Relaxed crystal structures

In2SbSe5 (Cmmm), relaxed in r2SCAN+rVV10:
{"group": "Cmmm", "cell": {"a": 5.551, "b": 17.775, "c": 4.02}, "sites": [["In", "4i", 0, 0.133, 0], ["Sb", "2c", 0.5, 0, 0.5], ["Se", "2d", 0, 0, 0.5], ["Se", "4i", 0, 0.389, 0], ["Se", "4j", 0, 0.2359, 0.5]]}

In2SbSe5 (P-3m1), relaxed in r2SCAN+rVV10:
{"group": "P-3m1", "cell": {"a": 4.036, "c": 31.442}, "sites": [["Se", "2c", 0, 0, 0.0387], ["Sb", "2d", "1/3", "2/3", 0.0946], ["Se", "2d", "2/3", "1/3", 0.1452], ["Se", "2c", 0, 0, 0.236], ["In", "2d", "1/3", "2/3", 0.2778], ["Se", "2d", "2/3", "1/3", 0.3311], ["In", "2d", "2/3", "1/3", 0.411], ["Se", "2d", "1/3", "2/3", 0.4502]]}

In2SbSe5 (P2/c), relaxed in r2SCAN+rVV10:
{"group": "P2/c", "cell": {"a": 62.717, "b": 4.039, "c": 6.997, "beta": 88.86}, "sites": [["Se", "4g", 0.0102, 0.1685, 0.1157], ["Se", "4g", 0.0594, 0.2553, 0.8249], ["In", "4g", 0.0789, 0.2458, 0.1543], ["Se", "4g", 0.1191, 0.2486, 0.1509], ["In", "4g", 0.1456, 0.2493, 0.4798], ["Se", "4g", 0.1666, 0.2508, 0.8093], ["Se", "4g", 0.2156, 0.2499, 0.1337], ["In", "4g", 0.2351, 0.2501, 0.7969], ["Se", "4g", 0.2752, 0.25, 0.7898], ["In", "4g", 0.3017, 0.25, 0.4518], ["Se", "4g", 0.3228, 0.25, 0.1147], ["Se", "4g", 0.3689, 0.25, 0.7732], ["Sb", "4g", 0.3934, 0.25, 0.4354], ["Se", "4g", 0.4235, 0.25, 0.0968], ["Sb", "4g", 0.4532, 0.25, 0.7581], ["Se", "4g", 0.4779, 0.25, 0.4205]]}

In2SbSe5 (C2/m), relaxed in r2SCAN+rVV10:
{"group": "C2/m", "cell": {"a": 36.462, "b": 3.934, "c": 6.362, "beta": 93.68}, "sites": [["In", "4i", 0.0704, 0, 0.2915], ["In", "4i", 0.3644, 0, 0.2155], ["Sb", "4i", 0.2625, 0, 0.2593], ["Se", "4i", 0.0006, 0, 0.1825], ["Se", "4i", 0.1258, 0, 0.066], ["Se", "4i", 0.1785, 0, 0.6126], ["Se", "4i", 0.2871, 0, 0.8707], ["Se", "4i", 0.4279, 0, 0.4363]]}

In2Se3 (R3m), no spin, relaxed in r2SCAN+rVV10:
{"group": "R3m", "cell": {"a": 4.039, "c": 28.981}, "sites": [["Se", "3a", 0, 0, 0], ["In", "3a", "2/3", "1/3", 0.0415], ["Se", "3a", "2/3", "1/3", 0.1289], ["In", "3a", "1/3", "2/3", 0.1853], ["Se", "3a", 0, 0, 0.2315]]}

InSbSe3 (R3m), no spin, relaxed in r2SCAN+rVV10:
{"group": "R3m", "cell": {"a": 4.097, "c": 29.451}, "sites": [["Se", "3a", 0, 0, 0], ["In", "3a", "2/3", "1/3", 0.0397], ["Se", "3a", "2/3", "1/3", 0.1255], ["Sb", "3a", "1/3", "2/3", 0.1847], ["Se", "3a", 0, 0, 0.2364]]}

In2SbSe5 (P2/c), relaxed in r2SCAN+rVV10:
{"group": "P2/c", "cell": {"a": 61.901, "b": 4.026, "c": 6.957, "beta": 88.88}, "sites": [["Se", "4g", 0.0105, 0.1671, 0.1154], ["Se", "4g", 0.0608, 0.2551, 0.8277], ["In", "4g", 0.0809, 0.246, 0.1574], ["Se", "4g", 0.1214, 0.2488, 0.1526], ["In", "4g", 0.1485, 0.2494, 0.4814], ["Se", "4g", 0.1699, 0.2508, 0.8111], ["Se", "4g", 0.2173, 0.2499, 0.1355], ["Sb", "4g", 0.242, 0.2499, 0.4636], ["Se", "4g", 0.2724, 0.2499, 0.7932], ["In", "4g", 0.3015, 0.2499, 0.1193], ["Se", "4g", 0.3226, 0.2501, 0.4492], ["Se", "4g", 0.3717, 0.25, 0.7741], ["In", "4g", 0.3927, 0.25, 0.104], ["Se", "4g", 0.4219, 0.25, 0.4303], ["Sb", "4g", 0.4522, 0.25, 0.7597], ["Se", "4g", 0.477, 0.25, 0.088]]}

In2SbSe5 (P3m1), relaxed in r2SCAN+rVV10:
{"group": "P3m1", "cell": {"a": 8.044, "c": 38.492}, "sites": [["Se", "1a", 0, 0, 0], ["Se", "3d", 0.4998, 0.5002, 0.0002], ["In", "1b", "1/3", "2/3", 0.0321], ["In", "3d", 0.8336, 0.1664, 0.0319], ["Se", "1b", "1/3", "2/3", 0.0978], ["Se", "3d", 0.8335, 0.1665, 0.0976], ["In", "1c", "2/3", "1/3", 0.1403], ["In", "3d", 0.1667, 0.8333, 0.1406], ["Se", "1a", 0, 0, 0.1755], ["Se", "3d", 0.5004, 0.4996, 0.1753], ["Se", "1b", "1/3", "2/3", 0.2476], ["Se", "3d", 0.8323, 0.1677, 0.2498], ["Se", "1c", "2/3", "1/3", 0.2975], ["Sb", "3d", 0.1633, 0.8367, 0.286], ["Se", "1a", 0, 0, 0.3379], ["Se", "3d", 0.5081, 0.4919, 0.3364], ["In", "1b", "1/3", "2/3", 0.3829], ["In", "3d", 0.8333, 0.1667, 0.3833], ["Se", "1c", "2/3", "1/3", 0.4181], ["Se", "3d", 0.167, 0.833, 0.4175], ["Se", "1a", 0, 0, 0.4958], ["Se", "3d", 0.5, 0.5, 0.4958], ["In", "1b", "1/3", "2/3", 0.5274], ["In", "3d", 0.8333, 0.1667, 0.5275], ["Se", "1b", "1/3", "2/3", 0.5931], ["Se", "3d", 0.8332, 0.1668, 0.5932], ["In", "1c", "2/3", "1/3", 0.6362], ["In", "3d", 0.167, 0.833, 0.6359], ["Se", "1a", 0, 0, 0.6707], ["Se", "3d", 0.4998, 0.5002, 0.6709], ["Se", "1b", "1/3", "2/3", 0.7481], ["Se", "3d", 0.8392, 0.1608, 0.7446], ["Se", "1c", "2/3", "1/3", 0.7637], ["Sb", "3d", 0.1689, 0.8311, 0.7888], ["Se", "1a", 0, 0, 0.8372], ["Se", "3d", 0.5006, 0.4994, 0.8341], ["Sb", "1b", "1/3", "2/3", 0.8768], ["Sb", "3d", 0.8356, 0.1644, 0.8857], ["Se", "1c", "2/3", "1/3", 0.9255], ["Se", "3d", 0.1659, 0.8341, 0.9235]]}

In2SbSe5 (P3m1), relaxed in r2SCAN+rVV10:
{"group": "P3m1", "cell": {"a": 4, "c": 91.533}, "sites": [["Se", "1a", 0, 0, 0], ["Se", "1b", "1/3", "2/3", 0.0156], ["Se", "1c", "2/3", "1/3", 0.0316], ["Se", "1a", 0, 0, 0.0604], ["Sb", "1b", "1/3", "2/3", 0.0772], ["Se", "1c", "2/3", "1/3", 0.0982], ["In", "1a", 0, 0, 0.1175], ["Se", "1b", "1/3", "2/3", 0.1321], ["Se", "1c", "2/3", "1/3", 0.1639], ["Sb", "1a", 0, 0, 0.1806], ["Se", "1b", "1/3", "2/3", 0.2016], ["In", "1c", "2/3", "1/3", 0.2209], ["Se", "1a", 0, 0, 0.2355], ["Se", "1b", "1/3", "2/3", 0.2685], ["In", "1c", "2/3", "1/3", 0.282], ["Se", "1c", "2/3", "1/3", 0.3096], ["In", "1a", 0, 0, 0.3277], ["Se", "1b", "1/3", "2/3", 0.3425], ["Se", "1c", "2/3", "1/3", 0.3742], ["Sb", "1a", 0, 0, 0.3909], ["Se", "1b", "1/3", "2/3", 0.4119], ["In", "1c", "2/3", "1/3", 0.4312], ["Se", "1a", 0, 0, 0.4458], ["Se", "1b", "1/3", "2/3", 0.4776], ["Sb", "1c", "2/3", "1/3", 0.4943], ["Se", "1a", 0, 0, 0.5153], ["In", "1b", "1/3", "2/3", 0.5346], ["Se", "1c", "2/3", "1/3", 0.5492], ["Se", "1a", 0, 0, 0.5823], ["In", "1b", "1/3", "2/3", 0.5958], ["Se", "1b", "1/3", "2/3", 0.6234], ["In", "1c", "2/3", "1/3", 0.6415], ["Se", "1a", 0, 0, 0.6562], ["Se", "1b", "1/3", "2/3", 0.6879], ["Sb", "1c", "2/3", "1/3", 0.7046], ["Se", "1a", 0, 0, 0.7257], ["In", "1b", "1/3", "2/3", 0.745], ["Se", "1c", "2/3", "1/3", 0.7596], ["Se", "1a", 0, 0, 0.7914], ["Sb", "1b", "1/3", "2/3", 0.8081], ["Se", "1c", "2/3", "1/3", 0.8291], ["In", "1a", 0, 0, 0.8484], ["Se", "1b", "1/3", "2/3", 0.863], ["Se", "1c", "2/3", "1/3", 0.896], ["In", "1a", 0, 0, 0.9095], ["Se", "1a", 0, 0, 0.9371], ["In", "1b", "1/3", "2/3", 0.9552], ["Se", "1c", "2/3", "1/3", 0.97]]}

In2SbSe5 (Pm), relaxed in r2SCAN+rVV10:
{"group": "Pm", "cell": {"a": 14.082, "b": 4.042, "c": 15.934, "beta": 78.73}, "sites": [["Se", "1a", 0, 0, 0], ["Se", "1b", 0.2492, 0.5, -0.0011], ["Se", "1a", 0.4965, 0, 0.0024], ["Se", "1b", 0.7476, 0.5, -0.0023], ["In", "1a", 0.1492, 0, 0.0773], ["In", "1b", 0.3956, 0.5, 0.0793], ["In", "1a", 0.6475, 0, 0.077], ["In", "1b", 0.8975, 0.5, 0.0749], ["Se", "1a", 0.1143, 0, 0.2387], ["Se", "1b", 0.3622, 0.5, 0.2415], ["Se", "1a", 0.6128, 0, 0.2386], ["Se", "1b", 0.8621, 0.5, 0.2367], ["In", "1a", 0.2568, 0, 0.3471], ["In", "1b", 0.5066, 0.5, 0.3447], ["In", "1a", 0.7569, 0, 0.3431], ["In", "1b", 0.0056, 0.5, 0.341], ["Se", "1a", -0.0954, 0, 0.4273], ["Se", "1b", 0.1516, 0.5, 0.4285], ["Se", "1a", 0.4055, 0, 0.4315], ["Se", "1b", 0.6549, 0.5, 0.4278], ["Sb", "1b", 0.1278, 0.5, 0.8], ["Se", "1a", -0.0139, 0, 0.7886], ["Se", "1a", 0.2754, 0, 0.7977], ["Sb", "1a", 0.0214, 0, 0.6233], ["Se", "1b", 0.1635, 0.5, 0.636], ["Se", "1b", 0.8733, 0.5, 0.6274], ["Sb", "1a", 0.6428, 0, 0.7878], ["Se", "1b", 0.4934, 0.5, 0.7994], ["Se", "1b", 0.7897, 0.5, 0.77], ["Sb", "1b", 0.5074, 0.5, 0.636], ["Se", "1a", 0.6567, 0, 0.6259], ["Se", "1a", 0.3594, 0, 0.655]]}

In2SbSe5 (Pm), no spin, relaxed in r2SCAN+rVV10:
{"group": "Pm", "cell": {"a": 14.081, "b": 4.042, "c": 15.931, "beta": 101.23}, "sites": [["In", "1a", 0, 0, 0], ["In", "1a", 0.1078, 0, 0.7302], ["In", "1a", 0.4982, 0, 0.0003], ["In", "1a", 0.6079, 0, 0.7342], ["In", "1b", 0.2463, 0.5, 0.998], ["In", "1b", 0.3576, 0.5, 0.7326], ["In", "1b", 0.7482, 0.5, 0.0024], ["In", "1b", 0.8566, 0.5, 0.7362], ["Sb", "1a", 0.4939, 0, 0.2894], ["Sb", "1a", 0.8723, 0, 0.454], ["Sb", "1b", 0.3583, 0.5, 0.4413], ["Sb", "1b", 0.9789, 0.5, 0.2773], ["Se", "1a", 0.1265, 0, 0.2796], ["Se", "1a", 0.2104, 0, 0.4224], ["Se", "1a", 0.2565, 0, 0.6458], ["Se", "1a", 0.3472, 0, 0.0749], ["Se", "1a", 0.4637, 0, 0.8387], ["Se", "1a", 0.5076, 0, 0.4513], ["Se", "1a", 0.7556, 0, 0.65], ["Se", "1a", 0.8371, 0, 0.2886], ["Se", "1a", 0.8507, 0, 0.0773], ["Se", "1a", 0.9652, 0, 0.8386], ["Se", "1b", 0.0027, 0.5, 0.6488], ["Se", "1b", 0.0144, 0.5, 0.4413], ["Se", "1b", 0.0999, 0.5, 0.0785], ["Se", "1b", 0.2132, 0.5, 0.8358], ["Se", "1b", 0.3445, 0.5, 0.2778], ["Se", "1b", 0.5059, 0.5, 0.6494], ["Se", "1b", 0.5982, 0.5, 0.0796], ["Se", "1b", 0.6407, 0.5, 0.3071], ["Se", "1b", 0.713, 0.5, 0.8405], ["Se", "1b", 0.7242, 0.5, 0.4498]]}

In2SbSe5 (Pm), relaxed in r2SCAN+rVV10:
{"group": "Pm", "cell": {"a": 14.114, "b": 4.047, "c": 30.944, "beta": 84.06}, "sites": [["Se", "1a", 0.999, 0, 0], ["Se", "1b", 0.2492, 0.5, 0.0005], ["Se", "1a", 0.4979, 0, 0.0011], ["Se", "1b", 0.7486, 0.5, 0.0001], ["In", "1a", 0.156, 0, 0.0391], ["In", "1b", 0.4055, 0.5, 0.0401], ["In", "1a", 0.6563, 0, 0.0391], ["In", "1b", 0.9062, 0.5, 0.0387], ["Se", "1a", 0.1398, 0, 0.1213], ["Se", "1b", 0.3889, 0.5, 0.1225], ["Se", "1a", 0.6394, 0, 0.1213], ["Se", "1b", 0.8887, 0.5, 0.121], ["In", "1a", 0.2944, 0, 0.1758], ["In", "1b", 0.5447, 0.5, 0.1744], ["In", "1a", 0.7951, 0, 0.1745], ["In", "1b", 0.0428, 0.5, 0.1735], ["Se", "1a", 0.951, 0, 0.2177], ["Se", "1b", 0.1984, 0.5, 0.2173], ["Se", "1a", 0.4524, 0, 0.2185], ["Se", "1b", 0.7012, 0.5, 0.217], ["Se", "1a", 0.9042, 0, 0.6869], ["Se", "1b", 0.153, 0.5, 0.6858], ["Se", "1a", 0.4018, 0, 0.6873], ["Se", "1b", 0.652, 0.5, 0.686], ["In", "1a", 0.0618, 0, 0.7257], ["In", "1b", 0.3087, 0.5, 0.7259], ["In", "1a", 0.5597, 0, 0.7256], ["In", "1b", 0.8099, 0.5, 0.7251], ["Se", "1a", 0.044, 0, 0.8078], ["Se", "1b", 0.2931, 0.5, 0.8081], ["Se", "1a", 0.5433, 0, 0.8078], ["Se", "1b", 0.7933, 0.5, 0.8073], ["In", "1a", 0.1985, 0, 0.8614], ["In", "1b", 0.4483, 0.5, 0.8612], ["In", "1a", 0.6983, 0, 0.8607], ["In", "1b", 0.9487, 0.5, 0.8608], ["Se", "1a", 0.8549, 0, 0.9035], ["Se", "1b", 0.1048, 0.5, 0.9042], ["Se", "1a", 0.3552, 0, 0.9041], ["Se", "1b", 0.6052, 0.5, 0.9038], ["Sb", "1b", 0.2099, 0.5, 0.4068], ["Se", "1a", 1.0686, 0, 0.4025], ["Se", "1a", 0.3577, 0, 0.4027], ["Sb", "1a", 0.0819, 0, 0.3184], ["Se", "1b", 0.2252, 0.5, 0.3232], ["Se", "1b", 0.9349, 0.5, 0.3228], ["Sb", "1a", 0.7123, 0, 0.4008], ["Se", "1b", 0.5698, 0.5, 0.4027], ["Se", "1b", 0.8601, 0.5, 0.3944], ["Sb", "1b", 0.5716, 0.5, 0.3193], ["Se", "1a", 0.7179, 0, 0.3175], ["Se", "1a", 0.4251, 0, 0.3297], ["Sb", "1b", 0.0193, 0.5, 0.5831], ["Se", "1a", 0.877, 0, 0.5784], ["Se", "1a", 0.1662, 0, 0.58], ["Sb", "1a", 0.894, 0, 0.4941], ["Se", "1b", 0.0354, 0.5, 0.4997], ["Se", "1b", 0.7461, 0.5, 0.4992], ["Sb", "1a", 0.5318, 0, 0.5812], ["Se", "1b", 0.385, 0.5, 0.5843], ["Se", "1b", 0.6764, 0.5, 0.5717], ["Sb", "1b", 0.3886, 0.5, 0.5005], ["Se", "1a", 0.5324, 0, 0.4986], ["Se", "1a", 0.2419, 0, 0.5085]]}

In2SbSe5 (C2/m), no spin, relaxed in r2SCAN+rVV10:
{"group": "C2/m", "cell": {"a": 19.636, "b": 3.969, "c": 11.959, "beta": 115.75}, "sites": [["In", "4i", 0.1568, 0.5, 0.0254], ["In", "4i", 0.2186, 0, 0.3461], ["Sb", "4i", 0.3907, 0.5, 0.2831], ["Se", "4i", 0.2748, 0, 0.1455], ["Se", "4i", 0.1226, 0.5, 0.2148], ["Se", "4i", 0.3237, 0.5, 0.4649], ["Se", "4i", 0.438, 0.5, 0.1038], ["Se", "4i", 0.503, 0, 0.4024]]}

In2SbSe5 (P3m1), relaxed in r2SCAN+rVV10:
{"group": "P3m1", "cell": {"a": 4.021, "c": 92.671}, "sites": [["Se", "1a", 0, 0, 0], ["Se", "1b", "1/3", "2/3", 0.0155], ["Se", "1c", "2/3", "1/3", 0.031], ["Se", "1a", 0, 0, 0.0592], ["Sb", "1b", "1/3", "2/3", 0.0759], ["Se", "1c", "2/3", "1/3", 0.0966], ["Sb", "1a", 0, 0, 0.1166], ["Se", "1b", "1/3", "2/3", 0.1334], ["Se", "1c", "2/3", "1/3", 0.1649], ["In", "1a", 0, 0, 0.1781], ["Se", "1a", 0, 0, 0.2054], ["In", "1b", "1/3", "2/3", 0.2232], ["Se", "1c", "2/3", "1/3", 0.2377], ["Se", "1a", 0, 0, 0.27], ["In", "1b", "1/3", "2/3", 0.2832], ["Se", "1b", "1/3", "2/3", 0.3104], ["In", "1c", "2/3", "1/3", 0.3282], ["Se", "1a", 0, 0, 0.3427], ["Se", "1b", "1/3", "2/3", 0.375], ["In", "1c", "2/3", "1/3", 0.3882], ["Se", "1c", "2/3", "1/3", 0.4155], ["In", "1a", 0, 0, 0.4332], ["Se", "1b", "1/3", "2/3", 0.4477], ["Se", "1c", "2/3", "1/3", 0.4787], ["Sb", "1a", 0, 0, 0.4952], ["Se", "1b", "1/3", "2/3", 0.516], ["Sb", "1c", "2/3", "1/3", 0.5359], ["Se", "1a", 0, 0, 0.5527], ["Se", "1b", "1/3", "2/3", 0.5843], ["In", "1c", "2/3", "1/3", 0.5975], ["Se", "1c", "2/3", "1/3", 0.6247], ["In", "1a", 0, 0, 0.6425], ["Se", "1b", "1/3", "2/3", 0.657], ["Se", "1c", "2/3", "1/3", 0.6893], ["In", "1a", 0, 0, 0.7025], ["Se", "1a", 0, 0, 0.7298], ["In", "1b", "1/3", "2/3", 0.7476], ["Se", "1c", "2/3", "1/3", 0.762], ["Se", "1a", 0, 0, 0.7943], ["In", "1b", "1/3", "2/3", 0.8075], ["Se", "1b", "1/3", "2/3", 0.8348], ["In", "1c", "2/3", "1/3", 0.8526], ["Se", "1a", 0, 0, 0.8671], ["Se", "1b", "1/3", "2/3", 0.898], ["Sb", "1c", "2/3", "1/3", 0.9146], ["Se", "1a", 0, 0, 0.9352], ["Sb", "1b", "1/3", "2/3", 0.9554], ["Se", "1c", "2/3", "1/3", 0.9722]]}

In2SbSe5 (C2/m), relaxed in r2SCAN+rVV10:
{"group": "C2/m", "cell": {"a": 19.245, "b": 3.947, "c": 11.965, "beta": 114.09}, "sites": [["In", "4i", 0.1108, 0, 0.2092], ["In", "4i", 0.2188, 0, 0.8424], ["Sb", "4i", 0.3475, 0, 0.4686], ["Se", "4i", 0.0574, 0, 0.4012], ["Se", "4i", 0.1774, 0, 0.0388], ["Se", "4i", 0.2844, 0, 0.6719], ["Se", "4i", 0.3849, 0, 0.2789], ["Se", "4i", 0.4967, 0, 0.899]]}

BiIn2Se5 (C2/m), no spin, relaxed in r2SCAN+rVV10:
{"group": "C2/m", "cell": {"a": 19.115, "b": 3.978, "c": 12.056, "beta": 113.26}, "sites": [["In", "4i", 0.1077, 0, 0.207], ["In", "4i", 0.2162, 0, 0.8431], ["Bi", "4i", 0.3474, 0, 0.4707], ["Se", "4i", 0.0539, 0, 0.3935], ["Se", "4i", 0.1788, 0, 0.044], ["Se", "4i", 0.2856, 0, 0.6734], ["Se", "4i", 0.3848, 0, 0.271], ["Se", "4i", 0.4984, 0, 0.9008]]}

BiIn2Se5 (C2/m), no spin, relaxed in r2SCAN+rVV10:
{"group": "C2/m", "cell": {"a": 19.393, "b": 3.985, "c": 12.032, "beta": 113.75}, "sites": [["In", "4i", 0.1549, 0.5, 0.0302], ["In", "4i", 0.2163, 0, 0.3449], ["Bi", "4i", 0.3924, 0.5, 0.2812], ["Se", "4i", 0.273, 0, 0.1429], ["Se", "4i", 0.1213, 0.5, 0.2226], ["Se", "4i", 0.3204, 0.5, 0.4578], ["Se", "4i", 0.4381, 0.5, 0.0884], ["Se", "4i", 0.5073, 0, 0.4058]]}

In2SbSe5 (C2/m), relaxed in r2SCAN:
{"group": "C2/m", "cell": {"a": 19.79, "b": 3.962, "c": 12.062, "beta": 114.65}, "sites": [["In", "4i", 0.114, 0, 0.207], ["In", "4i", 0.2198, 0, 0.8421], ["Sb", "4i", 0.346, 0, 0.4695], ["Se", "4i", 0.0618, 0, 0.3995], ["Se", "4i", 0.1788, 0, 0.0373], ["Se", "4i", 0.2843, 0, 0.6742], ["Se", "4i", 0.3817, 0, 0.2816], ["Se", "4i", 0.4922, 0, 0.8974]]}
